Relaxed surfaces of YAlO3 (Pnma)

Miller indices refer to the conventional cell with roughly a = 5.3 Å, b = 7.4 Å, c = 5.2 Å. A slab's termination, or an adsorbate's site, needn't be the most stable one. Unless it was free, the lattice is the bulk crystal's, which may come from another functional.

A (121) slab (16 Al, 48 O and 16 Y atoms), relaxed in r2SCAN:
80
Lattice="7.4294 0 0 -0.2061 10.4682 0 0 0 25.4419" pbc="T T F"
O 3.653 1.647 7.833
O 7.313 3.472 7.865
O 3.799 6.88 7.88
O -0.163 8.692 7.858
O 1.884 5.084 8.392
Y 1.877 2.714 8.597
Y 5.505 2.616 8.694
O 5.75 0.323 8.802
Y 5.637 7.654 8.847
Y 1.934 7.779 8.752
O 1.837 10.068 8.782
Al 3.803 0.155 8.865
Al 0.103 4.981 8.878
Al 3.646 5.388 8.903
Al -0.077 10.179 8.851
O 5.585 5.188 9.034
O 0.187 6.673 9.734
O 0.508 1.39 9.845
O 3.552 3.689 9.786
O 3.974 8.945 9.786
O 0.341 4.09 10.438
O 3.301 6.351 10.377
O 7.115 9.322 10.436
O 3.633 1.018 10.456
O 5.693 2.537 10.962
Y 5.601 0.091 11.242
Y 1.789 0.049 11.315
Al 0.113 2.538 11.415
Al 3.85 2.591 11.415
O 5.573 7.343 11.372
Al -0.009 7.763 11.397
Al 3.709 7.829 11.379
O 1.84 8.249 11.417
Y 5.877 5.091 11.484
Y 2.055 5.015 11.615
O 1.984 2.58 11.836
O 4.057 4.171 12.408
O 0.349 6.229 12.446
O 7.294 0.99 12.453
O 4.097 9.281 12.521
O 7.15 3.684 12.921
O 4.16 1.506 12.989
O 3.469 6.735 12.996
O 7.19 8.793 13.034
O 1.834 10.385 13.606
Y 1.763 7.95 13.826
O 1.978 4.715 14.025
Al 3.827 5.202 14.045
Y 5.37 7.873 13.958
Al -0.033 10.374 14.027
Al 3.704 10.426 14.027
Y 2.235 2.447 14.127
Al 0.109 5.136 14.063
O 5.674 5.622 14.069
Y 5.852 2.405 14.2
O 5.554 10.427 14.48
O 0.391 1.478 14.986
O 4.132 3.642 15.005
O 3.477 8.874 15.004
O 0.517 6.614 15.065
O 3.516 1.106 15.597
O 7.273 4.019 15.656
O 3.631 6.291 15.708
O 0.265 9.275 15.656
O 5.662 7.777 16.407
Al 0.172 7.576 16.539
O 5.703 2.173 16.64
Al 0.22 2.342 16.577
Al 3.895 2.785 16.591
Y 5.611 5.31 16.594
Al 3.715 7.983 16.564
O 1.981 2.897 16.66
Y 1.884 5.186 16.69
Y 5.742 10.349 16.748
Y 1.941 10.25 16.844
O 1.934 7.881 17.05
O 0.371 0.849 17.609
O 3.981 4.272 17.583
O 0.019 6.084 17.562
O 3.934 9.492 17.577

A (302) slab (28 Al, 84 O and 28 Y atoms), relaxed in r2SCAN:
140
Lattice="7.3777 0 0 0 18.8399 0 0 0 25.6451" pbc="T T F"
O 1.111 17.072 7.478
O 7.191 14.067 7.847
Al 0.017 15.815 7.881
O 3.341 4.241 8.124
O 0.302 4.256 8.129
Y 1.812 6.15 8.1
O 5.726 16.37 8.06
O 5.334 12.195 8.296
Y 5.502 2.894 8.446
Al 7.369 12.381 8.519
O 1.904 12.56 8.533
O 4.037 1.227 8.614
O 7.027 1.305 8.645
O 1.813 8.325 8.596
Y 1.812 2.722 8.721
Al 3.586 12.031 8.681
Y 5.604 18.343 8.907
O 0.129 10.528 9.09
O 3.788 6.723 9.179
O 7.236 6.741 9.189
Al 0.051 8.614 9.222
O 3.461 10.375 9.225
Al 3.572 8.551 9.27
Y 1.933 17.594 9.345
O 5.515 8.784 9.411
Y 5.418 14.571 9.457
O 0.399 15.829 9.705
O 3.333 15.759 9.671
O 5.516 4.571 9.802
Al 3.677 4.931 9.863
Al 7.347 4.939 9.865
O 1.824 5.243 10.095
O 1.848 0.943 10.161
O 3.912 12.915 10.244
O 7.035 12.911 10.246
Y 1.836 14.181 10.189
Y 5.558 10.89 10.343
O 3.373 3.109 10.527
Al 0.038 1.243 10.578
Al 3.659 1.225 10.557
O 0.309 3.126 10.553
O 4.049 18.199 10.584
O 7.046 18.222 10.62
Y 1.782 10.522 10.844
O 5.53 1.582 10.852
Y 5.512 7.12 10.96
O 0.36 8.618 11.044
O 3.277 8.552 11.078
O 5.541 16.011 11.25
Al 3.693 16.426 11.389
Al 0.006 16.457 11.404
O 3.975 5.562 11.631
O 7.043 5.578 11.63
O 1.852 16.912 11.595
Y 1.811 6.915 11.654
O 1.813 12.54 11.796
Y 5.521 3.607 11.897
O 4.019 10.939 12.132
O 7.01 10.947 12.123
Al 3.673 12.821 12.127
Al 7.338 12.836 12.115
O 0.306 14.713 12.136
O 3.366 14.699 12.142
Y 1.845 3.201 12.272
O 0.342 1.229 12.484
O 3.36 1.208 12.472
O 5.507 13.112 12.47
Y 5.531 18.706 12.484
O 5.51 8.686 12.626
Al 3.663 9.175 12.815
Al 7.352 9.177 12.83
O 1.821 9.666 13.019
O 1.819 5.24 13.175
O 4.031 17.123 13.161
O 7.049 17.144 13.173
Y 1.842 18.486 13.161
Y 5.534 15.151 13.373
O 3.995 3.639 13.51
O 7.055 3.653 13.503
Al 3.649 5.516 13.53
Al 7.362 5.531 13.518
O 0.33 7.413 13.513
O 3.321 7.405 13.522
Y 1.832 14.745 13.748
O 5.502 5.812 13.849
Y 5.5 11.437 13.991
O 0.286 12.79 14.014
O 3.354 12.774 14.015
O 5.541 1.44 14.05
Al 3.695 1.895 14.241
Al 0.004 1.927 14.256
O 1.853 2.341 14.395
O 4.049 9.734 14.601
O 6.965 9.801 14.567
Y 1.823 11.232 14.685
Y 5.471 7.83 14.801
O 1.841 16.77 14.793
O 3.357 0.13 15.025
O 0.36 0.153 15.061
O 3.998 15.227 15.092
O 7.062 15.244 15.118
Al 3.727 17.109 15.067
Al 7.348 17.127 15.088
Y 1.869 7.462 15.302
O 0.223 5.437 15.401
O 3.346 5.442 15.4
Y 5.525 4.172 15.456
O 5.537 17.409 15.484
O 5.513 13.109 15.55
Al 3.658 13.414 15.78
Al 7.365 13.421 15.782
O 1.827 13.781 15.843
O 4.088 2.523 15.94
O 7.022 2.593 15.974
Y 1.729 3.781 16.188
O 1.826 9.568 16.234
Y 5.622 0.758 16.3
O 7.15 7.977 16.42
Al 3.74 9.738 16.423
Al 7.261 9.801 16.375
O 0.099 11.63 16.466
O 3.547 11.611 16.456
O 3.817 7.824 16.555
Y 1.915 0.009 16.738
Y 5.501 15.63 16.924
Al 7.275 6.322 16.964
O 5.502 10.027 17.05
O 3.338 17.047 17
O 0.348 17.126 17.031
O 5.593 5.792 17.112
Al 3.68 5.971 17.126
Y 1.813 15.459 17.199
O 1.646 6.157 17.349
Y 5.5 12.202 17.545
O 3.991 14.096 17.517
O 7.03 14.111 17.521
O 2.037 1.982 17.585
Al 3.705 2.538 17.764
O 3.502 4.285 17.798
O 4.8 1.28 18.167

A (001) slab (8 Al, 24 O and 8 Y atoms), relaxed in r2SCAN:
40
Lattice="5.3257 0 0 0 7.3777 0 0 0 25.2076" pbc="T T F"
O 4.356 0.135 7.828
O 4.356 3.554 7.828
O 2.677 5.533 8.36
Y 0.095 1.844 8.648
Y 5.082 5.533 8.597
Al 2.809 3.737 8.798
Al 2.809 7.33 8.798
O 2.438 1.844 8.874
O 1.116 3.973 9.732
O 1.116 7.094 9.732
O 3.731 3.972 10.349
O 3.731 7.094 10.349
O 5.163 1.844 10.86
Y 2.344 5.533 11.231
Al 5.32 0.002 11.305
Al 5.32 3.686 11.305
Y 2.902 1.844 11.353
O 0.12 5.533 11.737
O 1.548 0.344 12.352
O 1.548 3.345 12.352
O 4.211 0.344 12.856
O 4.211 3.345 12.856
O 2.783 5.533 13.47
Al 2.657 0.002 13.903
Y 0.24 1.844 13.855
Al 2.657 3.686 13.903
Y 5.007 5.533 13.977
O 2.501 1.844 14.347
O 1.068 3.972 14.859
O 1.068 7.094 14.859
O 3.779 3.973 15.475
O 3.779 7.094 15.475
O 5.101 1.844 16.333
Al 0.147 3.737 16.409
Al 0.147 7.33 16.409
Y 2.758 1.844 16.56
Y 2.419 5.533 16.61
O 0.014 5.533 16.848
O 1.693 0.135 17.379
O 1.693 3.554 17.379

A (100) slab (8 Al, 24 O and 8 Y atoms), relaxed in r2SCAN:
40
Lattice="5.18 0 0 0 7.3777 0 0 0 25.4892" pbc="T T F"
O 1.635 3.809 7.837
O 1.635 7.257 7.837
Y 2.438 1.844 8.465
O 4.747 5.533 8.532
O 0.228 1.844 8.772
Al 0.125 3.796 8.844
Al 0.125 7.271 8.844
Y 2.56 5.533 8.883
O 3.669 0.295 9.761
O 3.669 3.394 9.761
O 1.033 4.013 10.403
O 1.033 7.053 10.403
Y 5.059 1.844 11.075
O 3.03 5.533 11.267
O 2.167 1.844 11.433
Al 2.597 3.722 11.377
Al 2.597 7.344 11.377
Y 0.044 5.533 11.781
O 4.115 0.318 12.479
O 4.115 3.371 12.479
O 1.525 4.007 13.01
O 1.525 7.06 13.01
Y 2.634 1.844 13.709
Al 0.007 0.033 14.112
Al 0.007 3.656 14.112
O 4.757 5.533 14.056
O 0.44 1.844 14.223
Y 2.469 5.533 14.414
O 3.623 0.324 15.086
O 3.623 3.365 15.086
O 1.079 3.984 15.728
O 1.079 7.083 15.728
Al 2.715 0.107 16.646
Y 5.15 1.844 16.606
Al 2.715 3.582 16.646
O 2.818 5.533 16.718
O 2.157 1.844 16.958
Y 5.028 5.533 17.024
O 4.225 0.121 17.653
O 4.225 3.568 17.653

A (120) slab (16 Al, 48 O and 16 Y atoms), relaxed in r2SCAN:
80
Lattice="5.18 0 0 0 12.957 0 0 0 27.1555" pbc="T T F"
O 4.614 1.014 7.557
O 0.907 7.68 7.745
Y 5.178 12.015 8.157
O 3.046 5.754 8.386
Y 5.178 5.799 8.435
O 3.852 10.014 8.406
O 2.132 12.196 8.409
Al 5.123 2.361 8.5
Al 5.152 8.871 8.575
O 1.013 3.759 8.674
O 3.66 3.024 9.231
O 1.174 9.853 9.402
Al 2.569 4.483 9.628
Y 2.705 0.974 9.655
Y 2.432 7.756 9.672
Al 2.664 10.937 9.692
O 4.625 7.679 9.801
O 0.531 1.399 9.926
O 4.176 12.104 10.119
O 1.392 5.915 10.366
O 4.055 5.208 10.735
O 1.559 12.049 10.986
O 3.103 9.775 11.139
Y 5.097 3.276 11.26
O 2.12 3.521 11.324
Al 5.128 6.668 11.329
Al 0.046 0.202 11.36
Y 0.12 10.151 11.512
O 3.673 1.278 11.672
O 1.089 8.114 11.885
O 3.679 7.366 12.265
O 1.064 1.281 12.499
Y 2.628 5.386 12.617
Al 2.628 8.829 12.739
Al 2.557 2.363 12.799
O 4.754 11.989 12.766
O 0.426 5.673 12.877
Y 2.548 12.311 12.996
O 4.039 3.468 13.215
O 1.561 10.299 13.441
O 4.151 9.58 13.714
O 1.449 3.453 13.941
Y 5.138 7.568 14.16
O 3.016 1.249 14.279
Al 5.147 4.559 14.357
O 2.164 7.89 14.39
Al 0.038 11.05 14.416
Y 0.038 1.535 14.538
O 3.654 5.641 14.657
O 1.089 12.513 14.891
O 3.679 11.765 15.271
O 1.083 5.644 15.484
Y 2.71 9.727 15.644
Al 2.538 0.254 15.826
O 4.71 3.401 15.832
Al 2.636 6.719 15.796
Y 2.507 3.646 15.896
O 0.513 10.103 16.016
O 4.148 7.829 16.17
O 1.465 1.714 16.421
O 3.982 1.007 16.789
O 1.586 7.775 17.037
O 3.121 5.522 17.229
O 2.035 12.199 17.354
Al 5.159 2.438 17.528
Y 0.115 5.948 17.5
Al 0.074 8.942 17.463
Y 5.022 12.123 17.484
O 3.764 10.025 17.754
O 1.07 3.897 17.925
O 3.603 3.162 18.481
Al 2.562 11.008 18.581
Y 2.588 1.123 18.72
Al 2.533 4.561 18.655
O 4.722 7.683 18.746
O 1.262 9.865 18.75
O 0.456 1.168 18.77
Y 2.588 7.864 18.998
O 3.497 12.199 19.41
O 2.024 5.907 19.598

A (140) slab (24 Al, 72 O and 24 Y atoms), relaxed in r2SCAN:
120
Lattice="5.18 0 0 0 22.5443 0 0 0 25.2906" pbc="T T F"
O 4.597 2.475 7.602
O 0.833 13.886 7.708
O 0.28 21.053 7.816
O 1.35 5.201 7.931
O 4.878 9.868 7.892
O 3.546 16.119 7.929
Al 0.086 4.019 8.068
Al 5.061 15.293 8.148
Y 2.397 20.683 8.141
Y 2.758 9.768 8.192
Y 0.032 0.607 8.589
O 3.795 18.91 8.603
O 2.245 0.743 8.674
O 3.84 4.895 8.651
O 2.947 11.936 8.719
O 1.098 16.444 8.729
Al 2.564 6.251 8.769
O 1.63 7.925 8.842
Y 0.007 12.128 8.838
Al 2.657 17.496 8.796
O 4.053 7.388 9.309
O 1.395 18.98 9.35
Y 2.815 2.961 9.394
Al 0.095 8.827 9.427
Y 2.378 14.591 9.427
Al 5.042 20.092 9.435
O 0.624 3.424 9.72
O 4.572 14.419 9.684
O 3.692 21.335 9.724
O 1.141 10.408 9.911
O 3.689 9.841 10.272
O 1.147 21.455 10.3
O 4.164 1.315 10.447
Y 5.132 5.656 10.437
Al 2.624 0.16 10.463
O 2.168 5.875 10.523
Al 2.574 11.438 10.533
O 3.027 16.895 10.466
Y 0.068 17.254 10.617
O 1.448 12.958 10.668
Y 2.68 8.028 11.199
O 4.091 12.31 11.194
O 4.709 19.381 11.213
O 1.559 1.47 11.257
Al 0.073 2.671 11.344
O 0.445 8.274 11.309
O 3.692 3.789 11.369
Al 5.131 13.885 11.389
Y 2.491 19.787 11.403
O 1.04 15.463 11.584
Y 5.143 10.47 12.089
O 3.038 21.953 12.142
O 1.115 3.971 12.234
Al 2.601 5.132 12.214
O 3.657 14.82 12.169
Al 2.573 16.357 12.213
Y 0.074 22.296 12.194
O 4.075 6.309 12.279
O 2.164 10.908 12.307
O 1.495 17.984 12.385
O 4.085 17.345 12.905
O 4.754 1.877 12.983
O 1.485 6.475 13.012
Al 0.011 7.652 13.077
O 3.705 8.813 13.056
Y 2.664 13.033 13.096
O 0.448 13.376 13.149
Al 5.163 18.972 13.077
O 1.067 20.509 13.121
Y 2.553 2.315 13.202
O 3.63 19.866 13.707
O 1.102 8.996 13.922
Al 2.663 10.114 13.947
Y 5.081 15.542 13.887
Al 2.541 21.444 13.902
O 3.035 4.511 13.982
O 4.149 11.315 14.033
O 1.501 0.475 14.097
Y 0.09 4.757 14.092
O 2.119 15.948 14.078
O 4.038 22.371 14.622
Y 2.658 18.075 14.674
Al 5.164 1.347 14.757
O 4.758 6.91 14.768
O 1.575 11.47 14.844
Al 0.034 12.624 14.827
O 0.437 18.434 14.825
Y 2.542 7.129 14.854
O 1.099 2.944 15.019
O 3.737 13.875 14.99
O 3.731 2.377 15.379
O 3.214 9.361 15.571
O 1.102 13.995 15.566
O 1.982 20.91 15.607
Al 2.685 3.958 15.863
Y 0.225 9.824 15.896
Al 2.452 15.237 15.855
O 3.985 16.349 15.941
Y 4.968 20.738 15.863
O 1.463 5.397 15.981
O 4.22 4.86 16.448
Y 2.597 0.657 16.452
Al 5.154 6.534 16.521
Al 0.067 17.834 16.495
O 0.357 0.849 16.572
O 1.25 7.89 16.64
O 4.835 12.042 16.617
O 3.688 18.885 16.562
Y 2.622 12.178 16.702
O 1.205 16.419 16.688
Y 0.168 3.017 17.099
Y 4.987 14.646 17.15
Al 2.471 20.036 17.143
Al 2.676 8.766 17.222
O 2.288 2.917 17.398
O 3.94 7.584 17.36
O 0.956 19.211 17.362
O 2.87 14.276 17.475
O 3.423 21.443 17.583
O 2.007 10.31 17.688

A (130) slab (20 Al, 60 O and 20 Y atoms), relaxed in r2SCAN with the first 39 atoms held:
100
Lattice="5.18 0 0 0 17.5983 0 0 0 26.9862" pbc="T T F"
O 1.521 2.427 11.522
Y 2.653 15.023 11.604
O 3.025 6.374 11.673
Y 0.063 6.735 11.839
O 0.435 15.384 11.77
O 4.111 1.733 11.922
O 1.069 10.952 12.115
Al 0 3.289 12.28
Al 2.59 12.088 12.28
O 4.111 13.224 12.444
O 1.069 4.844 12.638
Y 5.117 17.441 12.72
O 4.745 8.792 12.789
O 2.155 0.203 12.887
O 3.659 4.151 13.038
Y 2.527 9.152 12.956
O 1.521 13.369 13.232
Al 2.59 5.706 13.396
Al 0 14.505 13.396
O 3.659 15.641 13.561
Y 2.653 2.26 13.837
O 1.521 7.262 13.754
O 3.025 11.21 13.906
O 0.435 2.621 14.003
Y 0.063 11.57 14.072
O 4.111 6.568 14.154
O 1.069 15.787 14.348
Al 0 8.124 14.513
Al 2.59 16.923 14.513
O 4.111 0.461 14.677
O 1.069 9.679 14.871
Y 5.117 4.678 14.953
O 4.745 13.627 15.022
O 2.155 5.038 15.119
Y 2.527 13.987 15.189
O 3.659 8.986 15.271
O 1.521 0.606 15.464
Al 0 1.742 15.629
Al 2.59 10.541 15.629
O 1.699 1.331 7.468
O 4.157 3.473 8
Al 2.623 2.67 8.091
O 2.302 8.354 8.414
O 3.169 12.207 8.419
O 4.703 17.064 8.438
Y 2.557 17.176 8.483
Y 0.177 7.915 8.651
O 1.426 3.734 8.812
Al 5.06 4.712 9
O 3.945 6.157 8.968
Al 2.661 13.714 9.079
O 1.6 15.137 9.106
Y 0.111 1.69 9.305
Y 2.578 10.334 9.367
O 3.087 1.615 9.527
O 0.365 10.471 9.491
O 1.176 6.186 9.74
O 4.13 14.474 9.73
Al 2.709 7.25 9.948
Al 5.174 16.063 9.913
O 4.111 8.416 10.323
O 1.161 17.568 10.37
Y 5.049 12.547 10.457
O 4.712 4.04 10.62
O 2.056 12.969 10.654
Y 2.494 4.282 10.769
O 3.675 16.897 10.846
O 1.485 8.517 10.966
Al 2.622 0.875 11.185
Al 0.003 9.688 11.193
O 3.649 10.848 11.314
O 3.684 2.921 15.779
O 1.504 12.09 15.971
Y 2.722 7.158 16.12
O 3.028 16.054 16.114
O 0.556 7.42 16.17
O 4.054 11.448 16.315
Y 0.065 16.304 16.252
O 1.072 2.973 16.615
Al 2.569 4.146 16.832
O 3.993 5.369 16.94
Al 5.102 12.986 16.879
O 1.136 14.424 17.136
O 4.689 0.866 17.208
Y 5.154 9.668 17.249
O 2.204 9.901 17.367
Y 2.493 1.164 17.461
O 3.573 13.854 17.547
Al 0.023 6.494 17.61
Al 2.642 15.48 17.805
O 1.321 5.338 17.866
Y 2.418 11.985 18.077
O 1.392 16.812 18.108
O 4.329 7.852 18.221
O 3.074 3.153 18.338
O 0.303 11.855 18.359
Y 0.037 3.329 18.523
O 3.882 16.477 18.696
Al 5.172 0.04 18.786
O 0.627 1.509 19.462

A (113) slab (28 Al, 84 O and 28 Y atoms), relaxed in r2SCAN with the first 57 atoms held:
140
Lattice="9.0991 0 0 0.2524 13.9518 0 0 0 27.1157" pbc="T T F"
Y 2.89 2.737 11.4
O 2.864 12.299 11.45
O 1.563 0.846 11.62
O 2.468 4.975 11.589
Al 9.099 1.923 11.658
O 7.536 3 11.696
Al 4.676 8.899 11.658
O 6.884 12.823 11.727
Y 6.21 1.109 11.916
O 6.487 5.499 11.867
Y 1.786 8.132 12.032
O 5.325 10.65 12.109
O 4.928 3.326 12.248
O 6.239 8.145 12.428
O 9.094 5.643 12.491
Al 7.667 6.894 12.46
Al 3.243 13.87 12.46
O 1.306 10.463 12.671
O 0.909 3.139 12.81
Y 4.448 5.657 12.887
Y 9.124 12.679 13.003
O 8.846 8.29 13.053
O 8.45 0.966 13.192
O 7.798 10.789 13.223
Al 1.559 4.89 13.261
O 3.767 8.813 13.331
Al 6.234 11.865 13.261
O 4.671 12.942 13.3
O 3.37 1.489 13.47
Y 3.345 11.051 13.519
Y 7.768 4.122 13.636
O 2.208 6.64 13.712
O 2.064 13.268 13.851
O 3.122 4.136 14.031
O 5.977 1.634 14.094
Al 4.55 2.885 14.063
Al 9.225 9.861 14.063
O 7.288 6.453 14.274
O 7.143 13.081 14.414
Y 1.331 1.648 14.49
Y 6.007 8.67 14.606
O 5.729 4.28 14.656
O 4.68 6.779 14.826
O 5.585 10.908 14.795
Al 7.541 0.88 14.865
O 0.65 4.804 14.934
Al 3.117 7.856 14.865
O 1.554 8.933 14.903
Y 0.228 7.042 15.123
O 0.505 11.431 15.073
Y 4.651 0.113 15.239
O 8.19 2.631 15.316
O 8.046 9.259 15.455
O 0.005 0.126 15.635
Al 6.108 5.851 15.666
O 3.113 11.576 15.698
Al 1.685 12.827 15.666
O 0.559 1.943 7.844
O 1.128 8.846 7.898
O 4.716 10.532 7.951
Al 3.591 11.817 8.078
O 7.655 9.009 8.257
Y 9.114 10.826 8.341
O 8.86 12.993 8.379
O 4.035 6.813 8.565
O 3.79 13.416 8.583
Al 1.698 2.958 8.673
Al 6.216 9.888 8.713
Y 3.069 8.643 8.833
O 2.119 11.362 8.784
O 1.991 4.665 8.885
Y 7.807 2.371 8.956
O 3.03 1.94 9.193
Al 9.197 8.167 9.219
O 6.216 13.746 9.325
Al 4.553 0.953 9.373
O 7.35 4.519 9.438
Y 1.497 13.896 9.469
O 7.035 11.22 9.559
O 5.717 2.295 9.833
Al 3.138 5.757 9.841
Y 5.904 6.585 9.777
O 1.53 7.111 9.909
Al 7.794 13.015 9.893
O 5.557 8.939 10.003
O 4.656 4.813 10.11
O 0.644 2.92 10.198
O 0.424 9.626 10.292
O 8.237 0.751 10.436
Y 0.227 5.168 10.362
O 8.065 7.312 10.433
Y 5.013 12.28 10.635
O 0.297 12.192 10.73
Al 6.046 3.901 10.832
O 3.066 9.694 10.825
Al 1.683 10.967 10.934
O 4.16 0.491 11.101
O 3.969 7.205 11.185
Y 7.543 9.692 11.405
O 4.201 2.374 15.876
O 4.057 9.059 15.992
Y 2.912 4.67 16.17
O 2.652 0.269 16.256
O 2.288 6.802 16.261
O 6.601 0.91 16.511
O 1.587 2.771 16.481
Al 9.033 3.812 16.489
O 7.47 4.872 16.506
Al 4.743 10.84 16.454
Y 7.844 11.647 16.626
O 6.537 7.43 16.737
O 5.403 12.552 16.932
O 4.903 5.264 16.967
Y 6.068 3.134 17.098
Y 1.796 10.029 17.067
Al 7.768 8.836 17.172
Al 3.123 1.798 17.338
O 6.247 9.958 17.3
O 1.305 12.481 17.458
O 0.787 5.061 17.633
O 8.973 7.455 17.612
Y 9.039 0.698 17.786
O 8.829 10.144 17.77
Al 6.219 13.867 17.822
Al 1.658 6.796 17.971
O 8.549 2.845 18.064
Y 4.582 8.472 18.115
O 3.755 10.774 18.089
O 4.504 0.771 18.217
O 3.533 3.392 18.159
Y 3.29 12.923 18.162
Y 7.287 5.976 18.387
O 2.42 8.351 18.391
O 7.7 13.236 18.407
O 1.893 1.234 18.695
Al 4.514 5.193 18.763
Y 1.544 3.543 18.954
O 6.034 4.226 19.021
O 2.763 5.647 19.011
O 5.398 6.767 19.209

A (210) slab (20 Al, 60 O and 20 Y atoms), relaxed in r2SCAN:
100
Lattice="5.18 0 0 0 15.6871 0 0 0 30.1154" pbc="T T F"
O 1.642 13.748 7.917
O 4.654 15.519 8.149
Y 2.561 15.653 8.423
Al 0.108 14.049 8.89
O 1.544 1.919 9.026
Y 2.459 12.134 9.185
O 1.656 10.102 9.255
O 0.211 12.234 9.454
O 3.636 13.979 9.992
Al 0.139 10.458 10.194
Al 2.577 2.486 10.286
O 1.075 14.792 10.27
O 1.695 6.904 10.378
O 4.77 8.725 10.465
O 3.144 0.829 10.63
Y 0.136 1.056 10.732
O 3.907 3.495 10.794
Y 2.598 8.868 10.824
O 3.672 11.145 10.955
Al 0.187 7.207 11.336
Al 2.61 14.849 11.359
O 1.417 2.929 11.564
Y 2.563 5.3 11.604
O 1.034 10.796 11.736
Y 5.055 13.024 11.683
O 0.344 5.39 11.964
O 2.132 13.158 12.062
O 3.706 7.127 12.337
Al 5.066 3.612 12.432
O 4.076 14.884 12.518
Al 2.584 11.401 12.587
O 1.507 0.069 12.659
O 1.061 7.967 12.732
O 4.673 1.816 12.938
O 3.041 9.659 13.061
O 3.6 4.27 13.411
Y 2.47 1.954 13.478
Y 0.051 9.831 13.541
O 4.094 12.089 13.53
Al 5.135 0.136 13.754
Al 2.606 8.01 13.769
O 1.021 3.839 14.074
Y 5.094 6.132 14.096
O 1.512 11.674 14.204
Y 2.621 13.962 14.198
O 2.158 6.293 14.445
O 0.406 14.131 14.572
O 4.132 8.045 14.904
O 3.599 0.211 14.959
Al 2.567 4.519 14.996
Al 5.157 12.365 15.119
O 1.009 0.985 15.157
O 1.542 8.839 15.211
O 2.996 2.753 15.543
O 4.748 10.591 15.671
Y 0.031 2.922 15.918
O 4.102 5.21 15.911
Y 2.504 10.752 16.019
O 3.611 13.045 16.042
Al 0.016 8.874 16.346
Al 2.545 1.061 16.361
O 1.504 4.795 16.586
Y 2.641 7.053 16.575
Y 5.06 14.93 16.637
O 1.01 12.614 16.705
O 0.451 7.225 17.054
O 2.083 15.068 17.178
O 3.651 8.917 17.384
O 4.097 1.127 17.457
Al 5.174 5.483 17.528
O 1.486 2 17.597
Al 2.476 13.272 17.684
O 1.116 9.757 17.779
O 4.722 3.725 18.054
O 2.934 11.494 18.151
Y 2.465 3.86 18.432
O 3.624 6.088 18.379
Y 5.153 11.584 18.511
O 4.007 13.955 18.552
Al 0.02 2.035 18.757
Al 2.777 9.677 18.779
O 1.082 5.738 19.16
Y 0.008 8.016 19.292
O 1.317 13.388 19.321
Y 2.726 0.141 19.383
O 0.554 0.368 19.485
O 2.18 8.158 19.651
O 4.285 9.98 19.737
O 3.665 2.092 19.845
Al 5.167 14.398 19.829
Al 2.729 6.426 19.921
O 1.046 2.905 20.123
O 2.801 4.649 20.661
Y 5.049 4.75 20.931
O 4.246 6.782 20.86
O 4.134 14.965 21.089
Al 2.698 2.835 21.225
Y 5.151 1.23 21.692
O 2.064 1.365 21.966
O 4.232 3.136 22.198

A (310) slab (24 Al, 72 O and 24 Y atoms), relaxed in r2SCAN:
120
Lattice="5.18 0 0 0 22.7648 0 0 0 28.8113" pbc="T T F"
O 1.635 20.245 7.865
O 4.627 21.962 8.242
Y 2.548 22.091 8.575
O 1.635 16.448 8.793
Y 2.445 18.487 8.929
Al 0.096 20.443 8.852
O 0.209 18.564 9.221
O 1.518 1.2 9.442
O 1.645 13.123 9.6
Al 0.121 16.703 9.766
O 4.742 14.95 9.852
O 3.629 20.243 9.931
Y 2.566 15.041 10.225
O 1.07 21.039 10.312
O 1.654 9.312 10.539
Al 0.13 13.349 10.574
O 3.658 17.308 10.578
Al 2.565 1.624 10.748
Y 2.45 11.371 10.675
O 3.153 22.706 10.867
O 0.229 11.44 10.96
Y 0.136 0.144 11.054
O 1.025 16.867 11.336
O 3.884 2.569 11.4
O 1.684 5.996 11.355
Al 2.619 20.966 11.386
Al 0.143 9.572 11.505
Y 5.055 19.1 11.495
O 3.675 13.181 11.57
O 4.775 7.805 11.655
O 2.133 19.2 11.896
Y 2.589 7.909 11.989
O 1.031 13.936 12.043
O 1.405 1.934 12.077
Al 2.587 17.384 12.233
Al 0.177 6.193 12.344
O 3.685 10.176 12.307
Y 2.546 4.262 12.394
O 3.027 15.606 12.536
O 4.111 20.867 12.519
O 0.318 4.32 12.766
O 1.523 21.737 12.81
Al 5.043 2.504 13.04
Y 0.039 15.731 13.045
O 1.052 9.749 13.066
Al 2.597 13.886 13.063
Y 5.065 12.007 13.204
O 4.118 17.97 13.222
O 4.682 0.666 13.328
O 3.678 5.989 13.35
O 2.172 12.091 13.55
O 1.044 6.771 13.822
Y 2.45 0.778 13.863
O 1.524 17.49 13.884
Al 5.158 21.635 13.907
Al 2.607 10.261 13.955
O 3.551 3.048 14.109
Y 2.638 19.764 14.073
O 4.116 13.818 14.221
O 3.039 8.461 14.274
O 0.45 19.91 14.537
O 1.526 14.553 14.59
O 0.961 2.559 14.703
Y 0.048 8.607 14.738
Y 5.04 4.829 14.949
Al 2.568 6.736 14.905
O 4.114 10.882 14.927
Al 0.017 18.111 14.856
O 3.634 21.601 14.99
O 4.762 16.28 15.262
O 2.092 4.941 15.483
O 1.088 22.382 15.461
O 1.528 10.402 15.589
Y 2.475 16.364 15.607
Al 0.007 14.486 15.748
O 3.642 18.623 15.745
Al 2.453 3.103 15.772
Y 2.629 12.641 15.766
O 2.908 1.287 16.045
O 4.113 6.635 16.002
O 1.521 7.505 16.292
O 0.437 12.765 16.276
Y 5.136 1.344 16.417
O 1.095 18.196 16.504
Al 2.767 22.179 16.467
Al 5.177 10.987 16.579
O 3.995 3.673 16.734
O 3.621 14.436 16.769
Y 5.179 20.463 16.822
O 4.723 9.172 16.915
O 1.085 15.19 17.241
O 2.185 20.567 17.156
Y 2.465 9.272 17.316
Al 2.733 18.799 17.306
O 1.294 3.038 17.411
Al 0.029 7.405 17.426
O 3.615 11.504 17.476
O 4.274 22.375 17.456
Y 2.726 5.463 17.758
O 0.563 5.666 17.944
O 2.819 16.931 17.852
Al 5.154 3.983 18.064
Y 5.04 17.001 18.137
O 1.068 11.063 18.233
Al 2.72 15.023 18.237
O 4.244 19.059 18.272
O 3.66 7.332 18.499
Y 5.156 13.331 18.586
O 1.039 8.128 18.88
Al 2.71 11.669 19.045
O 2.152 13.422 18.959
O 4.235 15.248 19.211
O 4.108 4.407 19.369
O 2.799 9.808 19.591
Y 5.035 9.884 19.883
Al 2.686 7.928 19.959
O 4.224 11.923 20.018
Y 5.138 6.28 20.236
O 2.037 6.409 20.569
O 4.225 8.127 20.947
